Relaxed structures: Pm-3m RbMnF3(100) on C2/m Ga2O3(100)

1 cell of RbMnF3(100) on 2 of Ga2O3(100), with [01-1] along [001]; the film is strained by +2.4% and −2.2% in the plane and +0.2% along its normal. The learned potential PET-MAD placed the film on the substrate, for up to three pairs of terminations. DFT then relaxed up to 6 Å on each side of the interface, with the rest of the substrate held and the rest of the film rigid, and the same atoms of each slab alone.

The interface (30 F, 32 Ga, 10 Mn, 48 O and 10 Rb atoms), relaxed in r2SCAN+rVV10:
130
Lattice="0 5.807 0 -6.0793 0 0 0 0 56" pbc="T T F"
O -4.562 1.219 6.932
O -1.522 1.219 6.932
O -4.56 4.522 6.95
O -1.52 4.522 6.95
Ga -3.042 5.777 7.209
Ga -0.002 5.777 7.209
Ga -4.56 2.866 7.809
Ga -1.52 2.866 7.809
O -3.04 2.854 8.871
O 0 2.854 8.871
O -3.04 5.8 9.099
O 0 5.8 9.099
Ga -4.559 5.769 10.114
Ga -1.52 5.769 10.114
Ga -3.042 2.958 10.82
Ga -0.002 2.958 10.82
O -4.561 1.573 11.024
O -1.521 1.573 11.024
O -4.561 4.153 10.955
O -1.522 4.153 10.955
O -3.04 2.749 12.843
O 0 2.749 12.843
O -3.04 0.141 12.931
O 0 0.141 12.931
Ga -4.559 1.353 13.011
Ga -1.52 1.353 13.011
Ga -3.04 4.341 13.819
Ga 0 4.341 13.819
O -4.559 1.485 14.942
O -1.52 1.485 14.942
O -4.559 4.299 14.858
O -1.52 4.299 14.858
Ga -3.04 1.442 15.98
Ga 0 1.442 15.98
Ga -4.559 4.431 16.788
Ga -1.52 4.431 16.788
O -3.04 5.643 16.868
O 0 5.643 16.868
O -3.04 3.035 16.956
O 0 3.035 16.956
O -4.559 4.206 18.785
O -1.52 4.206 18.785
O -4.559 1.599 18.873
O -1.52 1.599 18.873
Ga -3.04 2.811 18.953
Ga 0 2.811 18.953
Ga -4.559 5.799 19.761
Ga -1.52 5.799 19.761
O -3.04 5.756 20.799
O 0 5.756 20.799
O -3.04 2.943 20.883
O 0 2.943 20.883
Ga -4.559 2.9 21.922
Ga -1.52 2.9 21.922
Ga -3.04 0.081 22.73
Ga 0 0.081 22.73
O -4.559 1.293 22.809
O -1.52 1.293 22.809
O -4.559 4.492 22.898
O -1.52 4.492 22.898
O -3.039 5.669 24.721
O 0 5.671 24.72
O -3.039 3.06 24.802
O 0.001 3.063 24.804
Ga -4.559 4.267 24.885
Ga -1.52 4.266 24.885
Ga -3.039 1.455 25.682
Ga 0 1.457 25.682
O -4.559 1.433 26.711
O -1.52 1.433 26.711
O -4.559 4.377 26.816
O -1.52 4.377 26.815
Ga 0 4.301 27.845
Ga -3.039 4.423 27.848
Ga -4.559 1.453 28.638
Ga -1.52 1.453 28.638
O -3.04 0.223 28.739
O 0 2.685 28.72
O 0 0.095 28.821
O -3.039 2.815 28.811
F -4.562 1.462 30.691
F -1.518 1.462 30.691
Mn -3.039 3.022 30.932
Mn 0.001 5.704 30.937
F -4.559 4.362 31.139
F -1.519 4.362 31.138
Rb -3.039 0.018 33.005
F 0 0.114 33.012
F -3.039 2.805 33.01
Rb 0 2.902 33.013
Mn -6.078 0.013 35.116
F -4.56 1.46 35.146
F -1.519 1.46 35.146
Mn -3.039 2.907 35.115
F -4.558 4.363 35.089
F -1.52 4.363 35.089
F -6.079 0.008 37.218
Rb -3.039 0.008 37.218
Rb -6.079 2.912 37.218
F -3.039 2.912 37.218
Mn -6.079 0.008 39.323
F -4.559 1.46 39.323
F -1.519 1.46 39.323
Mn -3.039 2.912 39.323
F -4.559 4.363 39.323
F -1.519 4.363 39.323
F -6.079 0.008 41.428
Rb -3.039 0.008 41.428
Rb -6.079 2.912 41.428
F -3.039 2.912 41.428
Mn -6.079 0.008 43.533
F -4.559 1.46 43.533
F -1.519 1.46 43.533
Mn -3.039 2.912 43.533
F -4.559 4.363 43.533
F -1.519 4.363 43.533
F -6.079 0.008 45.538
Rb -3.039 0.008 45.511
F -3.038 2.911 45.537
Rb 0 2.912 45.512
F -4.557 1.459 47.53
F -1.52 1.46 47.532
F -4.561 4.363 47.53
F -1.517 4.362 47.531
Mn -0.002 0.006 47.552
Mn -3.041 2.91 47.552
F -6.077 0.008 49.511
Rb -3.04 0.007 49.457
Rb -6.074 2.913 49.458
F -3.042 2.912 49.511

The strained slab of Pm-3m RbMnF3(100) alone (30 F, 10 Mn and 10 Rb atoms), relaxed in r2SCAN+rVV10:
50
Lattice="0 5.807 0 -6.0793 0 0 0 0 32" pbc="T T F"
Mn -0.002 0.013 6.641
F -4.557 1.46 6.61
F -1.523 1.464 6.601
Mn -3.037 2.916 6.641
F -4.561 4.364 6.609
F -1.517 4.367 6.6
Rb -3.052 0.009 8.675
F -0.005 0.008 8.706
Rb -6.064 2.911 8.677
F -3.034 2.912 8.706
Mn -0.001 0.008 10.808
F -4.559 1.46 10.798
F -1.519 1.46 10.806
Mn -3.037 2.912 10.808
F -4.559 4.363 10.798
F -1.52 4.364 10.807
F -6.079 0.009 12.907
Rb -3.039 0.009 12.907
Rb -6.079 2.912 12.907
F -3.039 2.912 12.907
Mn -6.079 0.009 15.012
F -4.559 1.46 15.012
F -1.519 1.46 15.012
Mn -3.039 2.912 15.012
F -4.559 4.364 15.012
F -1.519 4.364 15.012
F -6.079 0.009 17.118
Rb -3.039 0.009 17.118
Rb -6.079 2.912 17.118
F -3.039 2.912 17.118
Mn -6.079 0.009 19.223
F -4.559 1.46 19.223
F -1.519 1.46 19.223
Mn -3.039 2.912 19.223
F -4.559 4.364 19.223
F -1.519 4.364 19.223
Rb -3.04 0.009 21.201
F 0.001 0.009 21.227
F -3.038 2.912 21.227
Rb 0 2.912 21.201
Mn -0.002 0.007 23.241
F -4.557 1.459 23.219
F -1.52 1.461 23.221
Mn -3.041 2.91 23.241
F -4.561 4.364 23.219
F -1.518 4.363 23.22
Rb -3.04 0.008 25.147
Rb -6.074 2.913 25.148
F -6.078 0.009 25.2
F -3.042 2.913 25.2

The interface (30 F, 32 Ga, 10 Mn, 48 O and 10 Rb atoms), relaxed in r2SCAN+rVV10:
130
Lattice="0 5.807 0 -6.0793 0 0 0 0 56" pbc="T T F"
O -4.562 1.219 6.665
O -1.522 1.219 6.665
O -4.56 4.522 6.684
O -1.52 4.522 6.684
Ga -3.042 5.777 6.942
Ga -0.002 5.777 6.942
Ga -4.56 2.866 7.543
Ga -1.52 2.866 7.543
O -3.04 2.854 8.605
O 0 2.854 8.605
O -3.04 5.8 8.833
O 0 5.8 8.833
Ga -4.559 5.769 9.848
Ga -1.52 5.769 9.848
Ga -3.042 2.958 10.554
Ga -0.002 2.958 10.554
O -4.561 4.153 10.688
O -1.522 4.153 10.688
O -4.561 1.573 10.758
O -1.521 1.573 10.758
O -3.04 2.749 12.577
O 0 2.749 12.577
O -3.04 0.141 12.665
O 0 0.141 12.665
Ga -4.559 1.353 12.745
Ga -1.52 1.353 12.745
Ga -3.04 4.341 13.553
Ga 0 4.341 13.553
O -4.559 4.299 14.592
O -1.52 4.299 14.592
O -4.559 1.485 14.675
O -1.52 1.485 14.675
Ga -3.04 1.442 15.714
Ga 0 1.442 15.714
Ga -4.559 4.431 16.522
Ga -1.52 4.431 16.522
O -3.04 5.643 16.602
O 0 5.643 16.602
O -3.04 3.035 16.69
O 0 3.035 16.69
O -4.559 4.206 18.518
O -1.52 4.206 18.518
O -4.559 1.599 18.607
O -1.52 1.599 18.607
Ga -3.04 2.811 18.686
Ga 0 2.811 18.686
Ga -4.559 5.799 19.494
Ga -1.52 5.799 19.494
O -3.04 5.756 20.533
O 0 5.756 20.533
O -3.04 2.943 20.617
O 0 2.943 20.617
Ga -4.559 2.9 21.655
Ga -1.52 2.9 21.655
Ga -3.04 0.081 22.463
Ga 0 0.081 22.463
O -4.559 1.293 22.543
O -1.52 1.293 22.543
O -4.559 4.492 22.631
O -1.52 4.492 22.631
O -6.07 3.077 24.524
O -3.051 3.076 24.523
O -6.069 5.665 24.452
O -3.052 5.665 24.452
Ga -4.56 4.283 24.638
Ga -1.522 4.267 24.626
Ga -6.035 1.465 25.38
Ga -3.088 1.465 25.38
O -1.522 1.434 26.322
O -4.562 1.438 26.472
O -4.561 4.382 26.59
O -1.522 4.383 26.559
Ga -3.028 4.37 27.623
Ga -0.015 4.37 27.619
Ga -1.521 1.458 28.157
O -3.01 0.19 28.538
O -0.033 0.188 28.537
Ga -4.562 1.461 28.488
O -3.01 2.733 28.519
O -0.033 2.735 28.519
F -4.567 1.475 30.558
Rb -4.586 4.379 30.834
F -1.544 4.376 30.933
Rb -1.549 1.479 31.089
F -6.072 0.041 32.943
F -3.098 0.04 32.947
Mn -4.585 1.478 32.892
F -6.072 2.916 32.945
F -3.099 2.917 32.948
Mn -1.546 4.382 32.911
F -4.587 1.479 35.015
Rb -1.547 1.479 35.041
Rb -4.587 4.383 35.02
F -1.545 4.383 35.011
F -3.067 0.028 37.117
F -0.028 0.028 37.117
Mn -4.587 1.48 37.117
F -3.067 2.932 37.117
F -0.028 2.932 37.117
Mn -1.548 4.383 37.117
F -4.587 1.48 39.222
Rb -1.548 1.48 39.222
Rb -4.587 4.383 39.222
F -1.548 4.383 39.222
F -3.067 0.028 41.327
F -0.028 0.028 41.327
Mn -4.587 1.48 41.327
F -3.067 2.932 41.327
F -0.028 2.932 41.327
Mn -1.548 4.383 41.327
F -4.587 1.48 43.432
Rb -1.548 1.48 43.432
Rb -4.587 4.383 43.432
F -1.548 4.383 43.432
F -3.07 0.029 45.437
F -0.028 0.027 45.438
Mn -4.588 1.478 45.422
F -3.066 2.932 45.437
F -0.028 2.932 45.438
Mn -1.552 4.381 45.422
F -4.583 1.481 47.418
F -1.554 4.384 47.417
Rb -1.541 1.48 47.509
Rb -4.596 4.383 47.508
Mn -4.575 1.472 49.422
Mn -1.565 4.375 49.423
F -5.934 0.18 49.533
F -3.232 2.79 49.533
F -0.204 3.085 49.534
F -2.905 5.695 49.532

The strained slab of Pm-3m RbMnF3(100) alone (30 F, 10 Mn and 10 Rb atoms), relaxed in r2SCAN+rVV10:
50
Lattice="0 5.807 0 -6.0793 0 0 0 0 32" pbc="T T F"
F -4.593 1.482 6.558
F -1.553 4.386 6.558
Rb -1.553 1.482 6.683
Rb -4.593 4.386 6.683
Mn -4.592 1.483 8.621
Mn -1.552 4.387 8.621
F -3.072 0.031 8.67
F -0.033 0.03 8.67
F -3.073 2.934 8.67
F -0.033 2.934 8.67
F -4.591 1.483 10.71
Rb -1.551 1.483 10.741
Rb -4.591 4.386 10.741
F -1.552 4.386 10.71
F -3.07 0.032 12.781
F -0.03 0.032 12.781
Mn -4.59 1.483 12.781
F -3.07 2.935 12.781
F -0.03 2.935 12.781
Mn -1.55 4.387 12.781
F -4.59 1.483 14.886
Rb -1.55 1.483 14.886
Rb -4.59 4.387 14.886
F -1.55 4.387 14.886
F -3.07 0.032 16.991
F -0.03 0.032 16.991
Mn -4.59 1.483 16.991
F -3.07 2.935 16.991
F -0.03 2.935 16.991
Mn -1.55 4.387 16.991
F -4.59 1.483 19.096
Rb -1.55 1.483 19.096
Rb -4.59 4.387 19.096
F -1.55 4.387 19.096
F -3.073 0.032 21.101
F -0.031 0.031 21.103
Mn -4.591 1.481 21.087
F -3.068 2.935 21.101
F -0.031 2.935 21.102
Mn -1.554 4.385 21.087
F -4.585 1.484 23.082
F -1.557 4.387 23.082
Rb -1.544 1.483 23.174
Rb -4.598 4.387 23.173
Mn -4.578 1.476 25.087
Mn -1.568 4.378 25.088
F -5.937 0.184 25.198
F -3.235 2.793 25.198
F -0.207 3.088 25.199
F -2.907 5.698 25.197
